Relaxed structures: P63/mmc Mg(0001) on P42/mnm TaO2(101)

13 cells of Mg(0001) on 4 of TaO2(101), with [52-70] along [10-1]; the film is strained by +0.9% and +0.9% in the plane and −0.3% along its normal. The learned potential PET-MAD placed the film on the substrate, for up to three pairs of terminations. DFT then relaxed up to 6 Å on each side of the interface, with the rest of the substrate held and the rest of the film rigid, and the same atoms of each slab alone.

The interface (Mg65O80Ta40), relaxed in r2SCAN+rVV10:
185
Lattice="0 11.4236 0 -9.896 -5.7118 0 0 0 38.4" pbc="T T F"
O -8.772 -3.804 7.446
O -8.538 -0.945 7.44
O -3.59 -0.944 7.44
O -8.772 1.908 7.446
O -3.824 1.908 7.446
O -8.538 4.767 7.44
O -3.59 4.767 7.44
O -3.824 7.62 7.446
Ta -9.723 -5.447 8.211
Ta -7.594 -2.589 8.216
Ta -9.723 0.265 8.211
Ta -4.775 0.265 8.211
Ta -7.594 3.123 8.216
Ta -2.646 3.123 8.216
Ta -4.775 5.977 8.211
Ta -2.646 8.835 8.216
O -6.033 -1.316 8.633
O -6.333 1.541 8.645
O -1.385 1.541 8.645
O -6.033 4.396 8.633
O -1.085 4.396 8.633
O -6.333 7.253 8.645
O -1.385 7.253 8.645
O -1.085 10.107 8.633
O -8.523 -2.344 9.978
O -8.798 0.512 9.973
O -3.85 0.512 9.973
O -8.523 3.368 9.978
O -3.575 3.368 9.978
O -8.798 6.224 9.973
O -3.85 6.224 9.973
O -3.575 9.08 9.978
Ta -7.329 -3.936 10.473
Ta -5.043 -1.083 10.469
Ta -7.329 1.776 10.473
Ta -2.381 1.776 10.473
Ta -5.043 4.629 10.469
Ta -0.095 4.629 10.469
Ta -2.381 7.488 10.473
Ta -0.095 10.341 10.469
O -5.923 -2.834 11.312
O -6.448 0.023 11.31
O -1.5 0.023 11.31
O -5.923 2.878 11.312
O -0.975 2.878 11.312
O -6.448 5.735 11.31
O -1.5 5.735 11.31
O -0.975 8.589 11.312
O -8.368 -4.036 12.335
O -8.95 -1.182 12.334
O -4.002 -1.182 12.334
O -8.368 1.676 12.335
O -3.42 1.676 12.335
O -8.95 4.53 12.334
O -4.002 4.53 12.334
O -3.42 7.388 12.335
Ta -7.422 -0.005 13.089
Ta -2.474 -0.005 13.089
Ta -4.948 2.851 13.089
Ta 0 2.851 13.089
Ta -7.422 5.707 13.089
Ta -2.474 5.707 13.089
Ta -4.948 8.563 13.089
Ta 0 8.563 13.089
O -6.364 -1.652 13.611
O -5.952 1.172 13.64
O -1.043 1.182 13.628
O -6.431 4.14 13.749
O -1.438 4.101 13.676
O -1.061 6.911 13.729
O -5.956 6.969 13.718
O -1.505 9.822 13.726
O -8.749 -2.632 14.798
O -3.457 0.169 14.8
O -3.791 3.07 14.785
O -8.827 3.204 14.751
O -8.407 5.89 14.76
O -3.524 5.96 14.797
O -3.899 8.792 14.793
O -8.428 0.231 14.923
Ta -9.864 -4.266 15.389
Ta -9.85 1.498 15.428
Ta -4.919 1.455 15.414
Ta -7.31 -1.375 15.459
Ta -2.387 4.355 15.538
Ta -7.455 4.163 15.749
Ta -5.012 7.166 15.676
Ta -2.389 9.942 15.735
O -5.888 -0.234 16.244
O -1.031 -0.202 16.159
O -6.369 2.537 16.2
O -1.364 2.624 16.158
O -6.063 5.487 16.153
O -0.939 5.516 16.217
O -6.417 -3.078 16.296
O -1.351 8.288 16.349
O -8.865 -4.211 17.187
O -8.428 -1.427 17.199
O -3.606 4.462 17.158
O -3.575 -1.259 17.324
O -8.877 1.434 17.335
O -4.014 1.485 17.307
O -3.826 7.332 17.332
O -8.547 4.506 17.372
Ta -2.584 2.731 17.765
Ta -7.474 2.697 18.026
Ta -5.004 5.635 17.953
Ta -9.77 -0.303 18.105
Ta -2.388 8.511 18.133
Ta -5.051 -0.296 18.228
Ta -9.804 -5.642 18.328
Ta -7.663 -3.093 18.291
O -1.397 1.318 18.539
O -1.309 4.17 18.49
O -6.396 1.068 18.6
O -5.991 3.906 18.579
O -6.326 6.873 18.612
O -6.164 -1.753 18.664
O -1.133 9.899 18.672
O -1.282 6.838 18.772
Mg -2.443 5.358 19.852
Mg -4.837 3.296 20.19
Mg -7.159 0.945 20.484
Mg -1.789 2.001 20.494
Mg -0.23 7.348 20.479
Mg -6.254 -2.032 20.719
Mg -9.222 -1.48 20.721
Mg -8.06 4.024 20.727
Mg -5.779 6.413 20.655
Mg -1.207 10.288 20.701
Mg -8.705 -4.442 20.802
Mg -4.056 0.071 20.987
Mg -3.442 8.295 20.954
Mg -1.307 3.941 23.05
Mg -6.572 2.637 23.108
Mg -4.313 4.871 23.083
Mg -8.887 0.405 23.206
Mg -0.592 0.829 23.224
Mg -9.693 3.433 23.228
Mg -2.03 6.955 23.205
Mg -8.16 -2.683 23.309
Mg -5.912 -0.433 23.281
Mg -3.582 1.848 23.266
Mg -7.399 5.664 23.254
Mg -5.139 7.91 23.303
Mg -2.839 -1.325 23.351
Mg -8.676 -4.412 25.795
Mg -6.393 -2.215 25.795
Mg -9.437 -1.337 25.795
Mg -4.109 -0.019 25.795
Mg -7.154 0.86 25.795
Mg -1.825 2.178 25.795
Mg -4.87 3.057 25.795
Mg -7.915 3.936 25.795
Mg -2.586 5.254 25.795
Mg -5.631 6.133 25.795
Mg -0.303 7.451 25.795
Mg -3.348 8.329 25.795
Mg -1.064 10.526 25.795
Mg -8.167 -2.654 28.382
Mg -2.839 -1.336 28.382
Mg -5.884 -0.457 28.382
Mg -8.928 0.422 28.382
Mg -0.555 0.861 28.382
Mg -3.6 1.74 28.382
Mg -6.645 2.619 28.382
Mg -9.69 3.497 28.382
Mg -1.316 3.937 28.382
Mg -4.361 4.816 28.382
Mg -7.406 5.694 28.382
Mg -2.077 7.012 28.382
Mg -5.122 7.891 28.382
Mg -8.675 -4.411 30.988
Mg -6.392 -2.214 30.988
Mg -9.437 -1.335 30.988
Mg -4.108 -0.017 30.988
Mg -7.153 0.862 30.988
Mg -1.824 2.18 30.988
Mg -4.869 3.059 30.988
Mg -7.914 3.937 30.988
Mg -2.585 5.255 30.988
Mg -5.63 6.134 30.988
Mg -0.302 7.452 30.988
Mg -3.347 8.331 30.988
Mg -1.063 10.528 30.988

The strained slab of P63/mmc Mg(0001) alone (Mg65), relaxed in r2SCAN+rVV10:
65
Lattice="0 11.4236 0 -9.896 -5.7118 0 0 0 24" pbc="T T F"
Mg -8.746 -4.42 6.815
Mg -6.462 -2.225 6.816
Mg -9.505 -1.346 6.813
Mg -4.176 -0.027 6.814
Mg -7.222 0.853 6.814
Mg -1.895 2.168 6.816
Mg -4.939 3.048 6.812
Mg -7.984 3.927 6.809
Mg -2.655 5.245 6.812
Mg -5.702 6.124 6.813
Mg -0.371 7.441 6.814
Mg -3.416 8.319 6.813
Mg -1.131 10.517 6.812
Mg -8.239 -2.669 9.416
Mg -2.906 -1.349 9.416
Mg -5.954 -0.471 9.417
Mg -8.998 0.407 9.418
Mg -0.628 0.847 9.419
Mg -3.674 1.728 9.418
Mg -6.716 2.608 9.416
Mg -9.757 3.484 9.416
Mg -1.387 3.923 9.416
Mg -4.43 4.805 9.416
Mg -7.476 5.682 9.416
Mg -2.146 7 9.417
Mg -5.191 7.879 9.418
Mg -8.746 -4.424 11.998
Mg -6.463 -2.227 11.998
Mg -9.507 -1.349 11.998
Mg -4.179 -0.03 11.998
Mg -7.224 0.848 11.998
Mg -1.895 2.166 11.998
Mg -4.94 3.045 11.998
Mg -7.985 3.924 11.998
Mg -2.656 5.242 11.998
Mg -5.701 6.121 11.998
Mg -0.373 7.439 11.998
Mg -3.418 8.318 11.998
Mg -1.134 10.514 11.998
Mg -8.237 -2.666 14.585
Mg -2.909 -1.347 14.585
Mg -5.954 -0.469 14.585
Mg -8.998 0.41 14.585
Mg -0.625 0.85 14.585
Mg -3.67 1.728 14.585
Mg -6.715 2.607 14.585
Mg -9.76 3.486 14.585
Mg -1.386 3.925 14.585
Mg -4.431 4.804 14.585
Mg -7.476 5.683 14.585
Mg -2.147 7.001 14.585
Mg -5.192 7.879 14.585
Mg -8.745 -4.422 17.191
Mg -6.462 -2.226 17.191
Mg -9.507 -1.347 17.191
Mg -4.178 -0.029 17.191
Mg -7.223 0.85 17.191
Mg -1.894 2.168 17.191
Mg -4.939 3.047 17.191
Mg -7.984 3.926 17.191
Mg -2.655 5.244 17.191
Mg -5.7 6.123 17.191
Mg -0.372 7.441 17.191
Mg -3.417 8.319 17.191
Mg -1.133 10.516 17.191
